Relaxed point defects in GeSi8 (P21/m)

Each is one defect in a periodic cell, named by the atoms that it adds and removes. Nearby atoms may have rearranged, and its site needn't be the most stable one. Unless it was free, the lattice is the bulk crystal's, which may come from another functional.

One Ge vacancy (Ge7Si64, charge +2), loosely relaxed in r2SCAN+rVV10:
71
Lattice="6.6197 -7.7064 0.0022 6.6197 7.7064 0.0022 -2.1976 0 14.6853" pbc="T T T"
Ge 5.871 -1.046 0.037
Ge 5.872 2.97 0.037
Ge 5.924 -5.187 0.079
Ge 12.543 -0.594 0.081
Si 8.224 -2.888 2.202
Si 8.213 0.964 2.191
Si 8.224 4.816 2.202
Si 4.998 -4.849 2.298
Si 5.01 -0.967 2.277
Si 11.618 -0.931 2.299
Si 5.01 2.893 2.277
Si 1.543 0.964 2.371
Si 2.749 -0.977 2.883
Si 9.35 -0.951 2.895
Si 2.749 2.905 2.882
Si 9.349 2.878 2.895
Si 6.059 -2.904 3.14
Si 6.055 0.963 3.143
Si 6.059 4.83 3.14
Si 6.005 -6.744 3.242
Si 9.367 -0.965 5.27
Si 2.745 -0.949 5.296
Si 2.746 2.873 5.296
Si 9.368 2.89 5.27
Si 6.058 -2.898 5.473
Si 6.065 0.962 5.477
Si 6.057 4.821 5.473
Si 6.07 -6.744 5.572
Si 3.812 -2.902 6.121
Si 3.818 0.962 6.138
Si 10.417 0.962 6.13
Si 3.811 4.826 6.121
Si 7.208 -4.802 6.221
Si 0.587 -0.981 6.219
Si 7.2 -0.97 6.184
Si 7.2 2.893 6.183
Si 3.809 -2.881 8.481
Si 7.208 -0.969 8.536
Si 3.84 0.962 8.501
Si 10.43 0.962 8.479
Si 7.208 2.894 8.535
Si 3.81 4.804 8.481
Si 7.224 -4.799 8.579
Si 0.604 -0.985 8.576
Si 4.962 -4.823 9.168
Si 4.967 -0.975 9.211
Si 4.968 2.899 9.211
Si 4.962 6.746 9.168
Si 1.659 -2.922 9.431
Si 8.279 -2.861 9.432
Si 1.647 0.961 9.389
Si 8.252 0.962 9.371
Si 4.971 -4.772 11.522
Si 4.987 -0.972 11.544
Si 4.987 2.894 11.543
Si 4.971 6.695 11.523
Si 8.275 0.962 11.732
Si 1.696 -2.923 11.818
Si 8.316 -2.86 11.819
Si 1.759 0.962 11.805
Si -0.529 0.961 12.014
Si 6.057 -2.883 12.429
Si 6.03 0.961 12.404
Si 6.056 4.806 12.43
Si 2.836 -4.892 12.513
Si 2.832 -1.003 12.497
Si 9.456 -0.891 12.515
Si 2.832 2.927 12.497
Ge 5.18 0.962 14.65
Ge 5.178 -3.068 14.66
Ge 5.178 4.993 14.661

One Ge vacancy (Ge7Si64, charge -2), relaxed in r2SCAN+rVV10:
71
Lattice="6.6197 -7.7064 0.0022 6.6197 7.7064 0.0022 -2.1976 0 14.6853" pbc="T T T"
Ge 5.907 -1.136 0.022
Ge 12.457 -0.664 0.044
Ge 5.874 2.94 0.035
Si 5.086 -4.946 2.117
Si 1.496 1.096 2.078
Si 8.261 -2.883 2.187
Si 8.235 0.973 2.2
Si 8.248 4.841 2.188
Si 4.997 -1.004 2.258
Si 11.622 -0.958 2.29
Si 5.001 2.883 2.287
Si 2.702 -0.863 2.813
Si 9.439 2.892 2.839
Si 9.371 -0.957 2.915
Si 2.739 2.892 2.938
Si 6.058 -2.974 3.074
Si 6.058 0.939 3.125
Si 6.076 4.818 3.138
Si 6.066 -6.76 3.221
Si 2.753 -0.929 5.22
Si 9.393 2.889 5.233
Si 9.381 -0.964 5.285
Si 2.782 2.907 5.305
Si 6.058 -2.923 5.422
Si 6.077 -6.763 5.53
Si 6.065 0.954 5.464
Si 6.079 4.82 5.474
Si 3.804 -2.873 6.091
Si 3.819 0.967 6.15
Si 10.435 0.964 6.142
Si 7.225 -4.82 6.201
Si 0.616 -0.978 6.229
Si 7.199 -0.991 6.164
Si 7.224 2.884 6.175
Si 3.836 4.833 6.165
Si 7.229 -4.821 8.544
Si 3.808 -2.879 8.454
Si 7.208 -0.983 8.52
Si 3.82 0.966 8.509
Si 10.439 0.964 8.486
Si 7.225 2.883 8.534
Si 3.845 4.842 8.52
Si 0.62 -0.983 8.592
Si 4.967 -4.8 9.154
Si 4.965 -0.97 9.21
Si 4.979 2.896 9.22
Si 4.986 6.774 9.263
Si 8.283 -2.893 9.401
Si 8.262 0.943 9.378
Si 1.671 -2.928 9.462
Si 1.651 0.961 9.451
Si 4.978 -4.802 11.464
Si 4.968 -0.968 11.545
Si 4.985 2.911 11.559
Si 4.986 6.824 11.612
Si 8.305 0.956 11.745
Si 8.292 -2.899 11.771
Si 1.604 0.959 11.845
Si 1.723 -2.993 11.87
Si 6.041 -2.897 12.397
Si 6.043 0.968 12.397
Si 6.048 4.854 12.427
Si 2.796 -0.99 12.497
Si 9.402 -0.975 12.501
Si 2.809 2.877 12.485
Si 2.928 -4.953 12.603
Si -0.663 1.09 12.566
Ge 5.206 -3.192 14.643
Ge 5.172 0.91 14.65
Ge 4.421 -5.78 14.684
Ge 5.137 4.987 14.662

One Ge vacancy (Ge7Si64, charge -4), loosely relaxed in r2SCAN+rVV10:
71
Lattice="6.6197 -7.7064 0.0022 6.6197 7.7064 0.0022 -2.1976 0 14.6853" pbc="T T T"
Ge 6.151 -5.329 0.027
Ge 5.869 -1.029 0.033
Ge 12.77 -0.454 0.029
Ge 5.869 2.953 0.034
Si 1.535 0.963 1.903
Si 5.012 -4.855 2.203
Si 8.23 -2.917 2.193
Si 11.632 -0.927 2.205
Si 8.227 0.963 2.21
Si 8.23 4.842 2.192
Si 4.972 -0.975 2.284
Si 4.971 2.901 2.284
Si 9.386 -0.979 2.89
Si 2.688 -0.874 2.886
Si 2.688 2.799 2.886
Si 9.385 2.904 2.89
Si 6.098 -6.744 3.134
Si 6.044 -2.926 3.112
Si 6.05 0.963 3.131
Si 6.044 4.851 3.113
Si 2.762 -0.965 5.262
Si 9.38 -0.962 5.269
Si 2.763 2.89 5.262
Si 9.38 2.887 5.27
Si 6.076 -6.744 5.457
Si 6.062 -2.903 5.451
Si 6.06 0.962 5.469
Si 6.062 4.827 5.451
Si 3.815 -2.89 6.144
Si 3.81 0.962 6.148
Si 10.445 0.962 6.139
Si 3.815 4.814 6.144
Si 7.218 -4.82 6.2
Si 0.598 -0.962 6.198
Si 7.207 -0.974 6.187
Si 7.207 2.898 6.188
Si 3.824 -2.903 8.498
Si 0.599 -0.964 8.549
Si 7.215 -0.97 8.539
Si 3.819 0.962 8.5
Si 10.443 0.963 8.491
Si 7.215 2.893 8.54
Si 3.824 4.828 8.499
Si 7.219 -4.818 8.551
Si 4.974 -4.826 9.246
Si 4.966 -0.969 9.223
Si 4.967 2.893 9.223
Si 4.973 6.751 9.245
Si 1.654 -2.891 9.424
Si 8.274 -2.891 9.426
Si 1.655 0.962 9.431
Si 8.268 0.962 9.404
Si 4.995 -4.893 11.579
Si 4.967 -0.977 11.559
Si 4.968 2.9 11.559
Si 4.995 6.816 11.579
Si 1.681 -2.929 11.807
Si 8.3 -2.854 11.809
Si 1.56 0.963 11.809
Si 8.31 0.961 11.773
Si 6.025 -2.92 12.416
Si 6.04 0.962 12.405
Si 6.026 4.844 12.415
Si 2.785 -0.951 12.48
Si 2.786 2.875 12.481
Si 2.833 -4.842 12.558
Si 9.452 -0.942 12.56
Si -0.636 0.962 12.719
Ge 5.108 -3.049 14.656
Ge 5.147 0.962 14.657
Ge 5.108 4.973 14.655

One Ge vacancy (Ge7Si64, charge +1, atomic moments summing to 0.4 μB), loosely relaxed in r2SCAN+rVV10:
71
Lattice="6.6197 -7.7064 0.0022 6.6197 7.7064 0.0022 -2.1976 0 14.6853" pbc="T T T"
Ge 5.873 -1.066 0.02
Ge 5.872 2.991 0.02
Ge 5.904 -5.292 0.06
Ge 12.524 -0.491 0.062
Si 8.224 -2.897 2.187
Si 8.22 0.962 2.177
Si 8.224 4.822 2.188
Si 5 -4.856 2.279
Si 5.022 -0.97 2.265
Si 11.62 -0.927 2.281
Si 5.02 2.895 2.265
Si 1.563 0.962 2.415
Si 2.764 -0.984 2.887
Si 9.354 -0.956 2.886
Si 2.762 2.908 2.886
Si 9.354 2.881 2.886
Si 6.062 -2.914 3.131
Si 6.065 0.963 3.133
Si 6.062 4.838 3.131
Si 6.006 -6.745 3.245
Si 2.757 -0.953 5.3
Si 9.373 -0.968 5.264
Si 2.757 2.876 5.299
Si 9.373 2.892 5.263
Si 6.063 -2.904 5.466
Si 6.072 0.962 5.464
Si 6.063 4.826 5.466
Si 6.073 -6.745 5.575
Si 3.819 -2.905 6.13
Si 3.832 0.962 6.138
Si 10.417 0.962 6.131
Si 3.818 4.829 6.13
Si 7.218 -4.803 6.225
Si 0.598 -0.981 6.222
Si 7.205 -0.973 6.179
Si 7.206 2.895 6.178
Si 3.82 -2.896 8.488
Si 7.21 -0.975 8.533
Si 3.839 0.963 8.495
Si 10.432 0.962 8.477
Si 7.21 2.9 8.532
Si 3.821 4.821 8.488
Si 7.23 -4.805 8.58
Si 0.61 -0.976 8.577
Si 4.97 -4.832 9.192
Si 4.969 -0.976 9.203
Si 4.97 2.902 9.203
Si 4.97 6.757 9.192
Si 1.663 -2.917 9.432
Si 8.284 -2.865 9.434
Si 1.671 0.963 9.396
Si 8.25 0.962 9.364
Si 4.974 -4.826 11.529
Si 4.975 -0.979 11.538
Si 4.974 2.903 11.538
Si 4.974 6.751 11.529
Si 8.264 0.963 11.724
Si 1.684 -2.916 11.824
Si 8.304 -2.866 11.827
Si 1.7 0.962 11.775
Si -0.556 0.963 12.338
Si 6.033 -2.908 12.41
Si 6.019 0.962 12.383
Si 6.033 4.832 12.41
Si 2.826 -4.884 12.499
Si 2.815 -0.98 12.482
Si 9.446 -0.897 12.501
Si 2.814 2.904 12.482
Ge 5.167 -3.114 14.647
Ge 5.179 0.963 14.634
Ge 5.168 5.039 14.647

One Ge vacancy (Ge7Si64, charge -1, atomic moments summing to 0.5 μB), relaxed in r2SCAN+rVV10:
71
Lattice="6.6197 -7.7064 0.0022 6.6197 7.7064 0.0022 -2.1976 0 14.6853" pbc="T T T"
Ge 5.895 -1.115 0.021
Ge 5.867 2.934 0.035
Ge 12.445 -0.711 0.073
Si 5.084 -4.96 2.126
Si 1.474 1.056 2.121
Si 8.244 -2.901 2.181
Si 8.229 0.967 2.196
Si 8.247 4.82 2.191
Si 4.998 -1.009 2.258
Si 11.62 -0.97 2.321
Si 5.002 2.871 2.284
Si 2.705 -0.893 2.815
Si 9.435 2.878 2.842
Si 9.357 -0.965 2.902
Si 2.738 2.882 2.913
Si 6.052 -2.981 3.077
Si 6.057 0.931 3.132
Si 6.077 4.799 3.147
Si 6.042 -6.768 3.246
Si 2.75 -0.931 5.225
Si 9.394 2.888 5.235
Si 9.378 -0.97 5.277
Si 2.776 2.897 5.289
Si 6.06 -2.925 5.428
Si 6.066 0.951 5.47
Si 6.078 4.814 5.482
Si 6.074 -6.763 5.555
Si 3.806 -2.874 6.089
Si 3.818 0.965 6.145
Si 10.427 0.961 6.14
Si 7.228 -4.819 6.204
Si 0.615 -0.984 6.231
Si 7.2 -0.991 6.172
Si 7.225 2.879 6.179
Si 3.832 4.829 6.152
Si 7.237 -4.817 8.547
Si 3.81 -2.872 8.452
Si 7.213 -0.979 8.532
Si 3.818 0.971 8.506
Si 10.436 0.962 8.483
Si 7.227 2.886 8.54
Si 3.844 4.842 8.512
Si 0.619 -0.982 8.593
Si 4.97 -4.8 9.129
Si 4.966 -0.964 9.202
Si 4.978 2.9 9.213
Si 4.984 6.776 9.257
Si 8.287 -2.886 9.411
Si 8.267 0.953 9.395
Si 1.675 -2.925 9.458
Si 1.65 0.962 9.45
Si 5.002 -4.794 11.437
Si 4.966 -0.949 11.537
Si 4.986 2.92 11.552
Si 4.993 6.831 11.608
Si 8.307 -2.891 11.785
Si 1.609 0.972 11.843
Si 8.306 0.968 11.771
Si 1.72 -2.964 11.868
Si 6.043 -2.886 12.365
Si 6.042 0.98 12.399
Si 6.046 4.858 12.426
Si 2.797 -0.971 12.494
Si 9.419 -0.954 12.506
Si 2.815 2.883 12.487
Si 2.951 -4.913 12.562
Si -0.66 1.104 12.556
Ge 5.22 -3.145 14.614
Ge 5.177 0.916 14.648
Ge 4.422 -5.78 14.684
Ge 5.151 4.964 14.664

One Ge vacancy (Ge7Si64, charge -3, atomic moments summing to 0.5 μB), loosely relaxed in r2SCAN+rVV10:
71
Lattice="6.6197 -7.7064 0.0022 6.6197 7.7064 0.0022 -2.1976 0 14.6853" pbc="T T T"
Ge 6.015 -5.344 0.023
Ge 5.873 -1.065 0.034
Ge 12.634 -0.44 0.024
Ge 5.872 2.989 0.034
Si 1.571 0.963 1.933
Si 5.012 -4.875 2.234
Si 8.243 -2.935 2.197
Si 11.632 -0.907 2.237
Si 8.226 0.962 2.202
Si 8.243 4.86 2.197
Si 4.985 -0.982 2.285
Si 4.985 2.907 2.285
Si 9.377 -0.976 2.884
Si 2.71 -0.877 2.906
Si 2.711 2.802 2.907
Si 9.376 2.901 2.884
Si 6.055 -2.931 3.111
Si 6.054 0.963 3.126
Si 6.055 4.856 3.112
Si 6.134 -6.744 3.16
Si 2.775 -0.966 5.279
Si 9.381 -0.965 5.265
Si 2.775 2.891 5.279
Si 9.381 2.889 5.265
Si 6.083 -6.744 5.482
Si 6.067 -2.912 5.451
Si 6.064 0.962 5.464
Si 6.067 4.835 5.452
Si 3.822 -2.896 6.145
Si 10.445 0.962 6.13
Si 3.822 4.82 6.146
Si 7.227 -4.819 6.21
Si 0.608 -0.963 6.208
Si 7.207 -0.976 6.176
Si 3.82 0.962 6.156
Si 7.207 2.9 6.176
Si 3.825 -2.907 8.501
Si 7.209 -0.975 8.53
Si 3.826 0.962 8.506
Si 10.442 0.962 8.48
Si 7.209 2.899 8.529
Si 3.826 4.832 8.501
Si 7.223 -4.818 8.56
Si 0.604 -0.964 8.558
Si 4.973 -4.831 9.237
Si 4.966 -0.974 9.223
Si 4.966 2.898 9.223
Si 4.974 6.756 9.237
Si 1.655 -2.897 9.424
Si 8.275 -2.885 9.427
Si 1.662 0.963 9.432
Si 8.258 0.962 9.372
Si 4.994 -4.91 11.572
Si 4.965 -0.984 11.559
Si 4.964 2.908 11.559
Si 4.994 6.835 11.571
Si 8.282 0.963 11.737
Si 1.671 -2.919 11.809
Si 8.29 -2.864 11.811
Si 1.579 0.962 11.808
Si 6.015 -2.935 12.411
Si 6.027 0.962 12.397
Si 6.016 4.859 12.411
Si 2.816 -4.856 12.519
Si 2.789 -0.958 12.485
Si 9.435 -0.926 12.52
Si 2.789 2.882 12.485
Si -0.612 0.962 12.72
Ge 5.138 -3.113 14.658
Ge 5.152 0.962 14.651
Ge 5.138 5.036 14.658

One Si vacancy (Ge8Si63, charge +2), relaxed in r2SCAN+rVV10:
71
Lattice="6.6197 -7.7064 0.0022 6.6197 7.7064 0.0022 -2.1976 0 14.6853" pbc="T T T"
Ge 5.843 -4.822 0.02
Ge 7.37 0.963 0.006
Ge 5.843 6.751 0.02
Ge 5.84 -0.959 0.063
Ge 5.843 2.891 0.054
Si 8.275 -2.928 2.2
Si 1.612 0.961 2.189
Si 8.303 0.963 2.205
Si 8.28 4.859 2.198
Si 5.003 -4.829 2.266
Si 5.053 -0.968 2.324
Si 11.622 -0.947 2.268
Si 5.038 2.921 2.302
Si 9.352 -0.99 2.964
Si 2.775 -0.911 2.971
Si 2.768 2.84 2.969
Si 9.352 2.917 2.963
Si 6.062 -6.742 3.164
Si 6.099 -2.912 3.187
Si 6.102 4.842 3.185
Si 6.08 0.955 5.207
Si 2.758 -0.963 5.323
Si 9.39 -0.969 5.324
Si 2.76 2.885 5.321
Si 9.39 2.894 5.322
Si 6.07 -6.746 5.489
Si 6.073 -2.904 5.502
Si 6.072 4.825 5.501
Si 7.186 -0.938 6.122
Si 3.876 0.961 6.063
Si 7.186 2.857 6.116
Si 7.21 -4.829 6.217
Si 3.824 -2.886 6.157
Si 0.589 -0.957 6.217
Si 10.442 0.962 6.154
Si 3.824 4.809 6.156
Si 3.82 -2.896 8.502
Si 7.181 -0.936 8.523
Si 3.868 0.962 8.459
Si 10.443 0.963 8.499
Si 7.18 2.859 8.517
Si 3.82 4.822 8.501
Si 7.215 -4.821 8.557
Si 0.596 -0.963 8.557
Si 4.967 -4.819 9.209
Si 4.953 -0.963 9.215
Si 4.953 2.889 9.212
Si 4.967 6.744 9.208
Si 1.643 -2.906 9.372
Si 8.262 -2.878 9.373
Si 1.679 0.962 9.366
Si 8.263 0.964 9.382
Si 4.967 -4.814 11.534
Si 4.969 6.74 11.532
Si 4.963 -0.954 11.566
Si 4.962 2.881 11.562
Si 1.654 -2.9 11.768
Si 8.273 -2.879 11.769
Si 1.666 0.962 11.758
Si 8.286 0.962 11.771
Si 6.021 -2.887 12.406
Si -0.596 0.963 12.38
Si 6.04 0.965 12.413
Si 6.021 4.813 12.403
Si 2.805 -4.816 12.468
Si 2.786 -0.958 12.482
Si 9.427 -0.965 12.469
Si 2.785 2.885 12.477
Ge 5.189 -6.742 14.643
Ge 5.192 -2.899 14.667
Ge 5.196 4.831 14.665

One Si vacancy (Ge8Si63, charge -2), relaxed in r2SCAN+rVV10:
71
Lattice="6.6197 -7.7064 0.0022 6.6197 7.7064 0.0022 -2.1976 0 14.6853" pbc="T T T"
Ge 5.949 -4.818 0.032
Ge 7.499 -2.893 0.013
Ge 0.88 0.965 0.01
Ge 5.92 -0.988 0.05
Ge 5.919 6.767 0.05
Ge 5.497 2.89 0.152
Si 8.522 -3.016 2.222
Si 8.019 1.041 2.235
Si 1.901 1.087 2.219
Si 8.02 4.738 2.235
Si 5.038 -4.817 2.272
Si 5.03 -1.054 2.304
Si 11.65 -0.873 2.306
Si 2.693 -1.06 2.882
Si 9.313 -0.868 2.886
Si 3.642 2.889 2.911
Si 9.328 2.889 2.902
Si 6.224 -6.685 3.12
Si 6.222 -2.949 3.121
Si 5.691 1.102 3.098
Si 5.693 4.679 3.097
Si 2.908 2.89 5.242
Si 2.795 -0.978 5.264
Si 9.415 -0.949 5.267
Si 9.406 2.89 5.272
Si 6.054 0.952 5.425
Si 6.054 4.828 5.424
Si 6.131 -6.726 5.454
Si 6.131 -2.908 5.455
Si 7.323 -4.817 6.146
Si 3.87 -2.898 6.124
Si 10.49 0.972 6.126
Si 7.213 2.89 6.138
Si 0.621 -0.978 6.16
Si 7.24 -0.948 6.162
Si 3.846 0.945 6.177
Si 3.847 4.835 6.176
Si 7.293 -4.817 8.509
Si 3.877 -2.892 8.483
Si 0.637 -0.976 8.517
Si 7.257 -0.951 8.519
Si 3.861 0.949 8.511
Si 10.496 0.964 8.485
Si 7.253 2.89 8.492
Si 3.86 4.831 8.51
Si 5.039 -4.818 9.186
Si 5.019 -0.966 9.225
Si 5.015 2.89 9.185
Si 5.02 6.745 9.225
Si 1.694 -2.903 9.387
Si 8.309 -2.876 9.398
Si 1.689 0.949 9.396
Si 8.312 0.977 9.39
Si 5.041 -4.817 11.527
Si 5.018 2.89 11.507
Si 5.024 -0.965 11.558
Si 5.023 6.744 11.558
Si 1.695 -2.903 11.777
Si 8.343 -2.891 11.762
Si 1.725 0.964 11.761
Si 8.314 0.975 11.78
Si 6.093 -2.892 12.415
Si -0.526 0.964 12.412
Si 6.049 0.983 12.438
Si 6.05 4.797 12.439
Si 2.874 -4.817 12.478
Si 2.852 -0.983 12.49
Si 9.471 -0.945 12.492
Si 2.876 2.89 12.458
Ge 5.044 1.093 14.655
Ge 5.045 4.687 14.655

One Si vacancy (Ge8Si63, charge -4), loosely relaxed in r2SCAN+rVV10:
71
Lattice="6.6197 -7.7064 0.0022 6.6197 7.7064 0.0022 -2.1976 0 14.6853" pbc="T T T"
Ge 5.878 -4.816 0.043
Ge 7.341 0.985 0.014
Ge 7.343 4.794 0.013
Ge 7.457 -2.911 0.103
Ge 5.879 -1 0.078
Ge 0.833 0.983 0.098
Ge 5.878 6.777 0.077
Ge 5.769 2.891 0.164
Si 5.011 -4.817 2.311
Si 4.992 -0.97 2.337
Si 11.612 -0.958 2.339
Si 8.209 0.908 2.261
Si 1.839 1.449 2.349
Si 8.208 4.866 2.261
Si 8.465 -3.388 2.356
Si 4.557 2.891 2.391
Si 9.299 -1.122 2.86
Si 2.68 -0.811 2.857
Si 9.354 2.888 2.881
Si 6.172 -6.735 3.103
Si 6.172 -2.9 3.104
Si 5.991 1.05 3.116
Si 5.99 4.728 3.116
Si 2.795 2.892 4.891
Si 2.783 -0.93 5.249
Si 9.402 -0.996 5.251
Si 9.391 2.889 5.269
Si 6.098 -6.717 5.445
Si 6.095 -2.916 5.445
Si 6.047 0.961 5.458
Si 6.046 4.818 5.458
Si 7.337 -4.815 6.121
Si 3.835 -2.877 6.111
Si 10.458 0.949 6.112
Si 3.778 1.054 6.098
Si 3.778 4.728 6.099
Si 0.603 -0.961 6.165
Si 7.222 -0.967 6.168
Si 7.21 2.89 6.176
Si 7.247 -4.817 8.491
Si 3.832 -2.886 8.47
Si 0.607 -0.958 8.524
Si 7.227 -0.968 8.526
Si 3.823 0.97 8.462
Si 10.453 0.961 8.472
Si 7.222 2.89 8.53
Si 3.822 4.812 8.463
Si 4.992 -4.815 9.186
Si 4.975 -0.954 9.21
Si 4.971 2.891 9.218
Si 4.975 6.735 9.21
Si 1.661 -2.887 9.399
Si 8.28 -2.896 9.413
Si 1.662 0.969 9.411
Si 8.281 0.961 9.402
Si 4.988 -4.816 11.53
Si 4.979 -0.967 11.551
Si 4.972 2.891 11.555
Si 4.979 6.747 11.551
Si 1.67 -2.888 11.78
Si 8.283 -2.896 11.794
Si 1.663 0.969 11.792
Si 8.288 0.962 11.783
Si 6.027 0.964 12.441
Si 6.028 4.816 12.44
Si 2.823 -4.817 12.49
Si 6.02 -2.897 12.462
Si 2.817 -0.963 12.516
Si 9.436 -0.965 12.518
Si -0.601 0.97 12.46
Si 2.822 2.89 12.54

One Si vacancy (Ge8Si63, charge +1, atomic moments summing to 0.4 μB), loosely relaxed in r2SCAN+rVV10:
71
Lattice="6.6197 -7.7064 0.0022 6.6197 7.7064 0.0022 -2.1976 0 14.6853" pbc="T T T"
Ge 5.855 -4.827 0.026
Ge 5.855 6.756 0.025
Ge 5.864 -0.948 0.143
Ge 5.863 2.881 0.134
Si 8.474 0.964 2.085
Si 8.27 -2.941 2.201
Si 1.642 0.963 2.2
Si 8.272 4.87 2.199
Si 5.017 -4.83 2.278
Si 11.636 -0.944 2.279
Si 5.122 -0.897 2.471
Si 5.113 2.841 2.453
Si 9.358 -1 2.953
Si 2.802 -0.929 2.962
Si 2.799 2.858 2.961
Si 9.358 2.928 2.953
Si 6.073 -6.741 3.159
Si 6.084 -2.917 3.181
Si 6.084 4.85 3.179
Si 5.993 0.949 4.98
Si 2.736 -0.965 5.316
Si 9.358 -0.964 5.318
Si 2.738 2.887 5.315
Si 9.358 2.887 5.317
Si 6.054 -6.746 5.489
Si 6.055 -2.912 5.498
Si 6.054 4.83 5.495
Si 3.862 0.96 6.046
Si 7.13 -0.902 6.067
Si 10.424 0.962 6.148
Si 7.129 2.817 6.058
Si 7.196 -4.829 6.224
Si 3.801 -2.891 6.156
Si 0.574 -0.959 6.22
Si 3.801 4.814 6.154
Si 3.869 0.962 8.444
Si 3.81 -2.898 8.503
Si 7.165 -0.93 8.482
Si 10.435 0.964 8.498
Si 7.165 2.853 8.476
Si 3.811 4.823 8.502
Si 7.214 -4.821 8.562
Si 0.593 -0.962 8.558
Si 4.964 -4.819 9.214
Si 4.946 -0.965 9.217
Si 4.948 2.89 9.213
Si 4.963 6.745 9.213
Si 1.629 -2.915 9.371
Si 8.249 -2.867 9.374
Si 1.685 0.961 9.374
Si 8.248 0.963 9.368
Si 4.971 -4.814 11.54
Si 4.971 6.742 11.539
Si 4.954 -0.96 11.57
Si 4.956 2.888 11.566
Si 1.664 -2.896 11.774
Si 8.283 -2.883 11.776
Si 1.69 0.963 11.774
Si 8.286 0.964 11.756
Si 6.027 -2.885 12.413
Si -0.58 0.964 12.381
Si 6.036 0.964 12.392
Si 6.027 4.814 12.411
Si 2.807 -4.821 12.474
Si 2.796 -0.96 12.538
Si 9.427 -0.959 12.475
Si 2.798 2.888 12.532
Ge 5.207 -6.742 14.649
Ge 5.186 -2.896 14.673
Ge 5.188 0.966 14.668
Ge 5.188 4.825 14.671

One Si vacancy (Ge8Si63, charge -1, atomic moments summing to 0.5 μB), loosely relaxed in r2SCAN+rVV10:
71
Lattice="6.6197 -7.7064 0.0022 6.6197 7.7064 0.0022 -2.1976 0 14.6853" pbc="T T T"
Ge 5.943 -4.817 0.029
Ge 5.921 -0.982 0.043
Ge 5.922 6.761 0.043
Ge 5.47 2.89 0.154
Si 8.505 -3 2.207
Si 8.058 1.044 2.217
Si 1.885 1.072 2.205
Si 8.059 4.736 2.216
Si 5.048 -4.817 2.268
Si 5.033 -1.03 2.285
Si 11.652 -0.896 2.287
Si 2.713 -1.049 2.893
Si 9.332 -0.878 2.895
Si 3.573 2.889 2.93
Si 9.349 2.89 2.914
Si 6.222 -6.693 3.127
Si 6.222 -2.94 3.128
Si 5.751 1.103 3.108
Si 5.752 4.678 3.107
Si 2.797 -0.98 5.27
Si 9.417 -0.948 5.272
Si 2.89 2.889 5.262
Si 9.414 2.889 5.282
Si 6.046 0.975 5.441
Si 6.047 4.803 5.441
Si 6.127 -6.732 5.459
Si 6.126 -2.901 5.459
Si 3.869 -2.897 6.131
Si 0.617 -0.983 6.148
Si 10.49 0.97 6.133
Si 7.309 -4.817 6.153
Si 7.237 -0.944 6.15
Si 3.837 0.945 6.187
Si 7.227 2.889 6.16
Si 3.836 4.833 6.186
Si 7.284 -4.817 8.519
Si 3.873 -2.891 8.488
Si 0.627 -0.985 8.513
Si 7.247 -0.942 8.515
Si 3.857 0.948 8.518
Si 10.492 0.963 8.491
Si 7.252 2.89 8.51
Si 3.856 4.831 8.517
Si 5.032 -4.817 9.187
Si 5.015 -0.966 9.225
Si 5.009 2.89 9.182
Si 5.015 6.744 9.225
Si 1.691 -2.901 9.391
Si 8.302 -2.869 9.388
Si 1.682 0.942 9.386
Si 8.311 0.974 9.394
Si 5.038 -4.817 11.526
Si 5.016 2.89 11.501
Si 5.023 -0.961 11.558
Si 5.023 6.74 11.558
Si 1.694 -2.904 11.78
Si 8.343 -2.888 11.761
Si 1.723 0.96 11.759
Si 8.314 0.977 11.783
Si 6.093 -2.89 12.403
Si -0.527 0.962 12.401
Si 6.05 0.987 12.432
Si 2.873 2.89 12.444
Si 6.05 4.792 12.432
Si 2.874 -4.817 12.475
Si 2.851 -0.985 12.484
Si 9.471 -0.943 12.486
Ge 5.052 1.105 14.649
Ge 5.053 4.674 14.648
Ge 5.301 -2.897 14.682
Ge -1.319 0.97 14.68

One Si vacancy (Ge8Si63, charge -3, atomic moments summing to 0.4 μB), loosely relaxed in r2SCAN+rVV10:
71
Lattice="6.6197 -7.7064 0.0022 6.6197 7.7064 0.0022 -2.1976 0 14.6853" pbc="T T T"
Ge 5.927 -4.817 0.032
Ge 7.468 -2.886 0.024
Ge 0.849 0.959 0.023
Ge 5.905 -0.972 0.06
Ge 5.905 6.751 0.058
Ge 5.51 2.89 0.207
Si 8.456 -3.042 2.245
Si 1.837 1.115 2.243
Si 5.031 -4.817 2.284
Si 5.03 -0.993 2.323
Si 11.651 -0.934 2.324
Si 8.063 1.011 2.257
Si 8.062 4.768 2.257
Si 3.596 2.891 2.812
Si 2.708 -1.017 2.871
Si 9.329 -0.911 2.873
Si 9.342 2.89 2.897
Si 6.184 -6.718 3.112
Si 6.183 -2.916 3.111
Si 5.767 1.155 3.09
Si 5.767 4.625 3.09
Si 2.899 2.89 5.172
Si 2.805 -0.964 5.259
Si 9.424 -0.964 5.26
Si 9.418 2.889 5.271
Si 6.132 -6.732 5.448
Si 6.132 -2.901 5.448
Si 6.082 0.954 5.412
Si 6.082 4.824 5.413
Si 7.33 -4.817 6.126
Si 3.873 -2.892 6.121
Si 3.862 0.965 6.147
Si 10.492 0.964 6.123
Si 7.229 2.889 6.149
Si 3.862 4.814 6.148
Si 0.631 -0.978 6.164
Si 7.25 -0.95 6.167
Si 7.291 -4.817 8.493
Si 3.873 -2.888 8.479
Si 0.644 -0.967 8.519
Si 7.263 -0.96 8.522
Si 3.864 0.955 8.491
Si 10.493 0.961 8.481
Si 7.258 2.89 8.499
Si 3.864 4.824 8.492
Si 5.036 -4.817 9.182
Si 5.02 -0.962 9.22
Si 5.016 2.889 9.193
Si 5.02 6.741 9.22
Si 1.694 -2.898 9.392
Si 8.313 -2.885 9.4
Si 1.694 0.958 9.398
Si 8.314 0.972 9.394
Si 5.029 -4.817 11.526
Si 5.01 2.89 11.52
Si 5.016 -0.962 11.557
Si 5.016 6.741 11.556
Si 1.689 -2.894 11.778
Si 8.335 -2.901 11.769
Si 1.715 0.974 11.768
Si 8.308 0.967 11.781
Si 6.078 -2.892 12.425
Si -0.542 0.965 12.423
Si 6.045 0.98 12.447
Si 6.046 4.8 12.447
Si 2.859 -4.817 12.477
Si 2.844 -0.972 12.496
Si 9.463 -0.956 12.498
Si 2.874 2.89 12.496
Ge 5.061 1.092 14.675
Ge 5.061 4.687 14.674
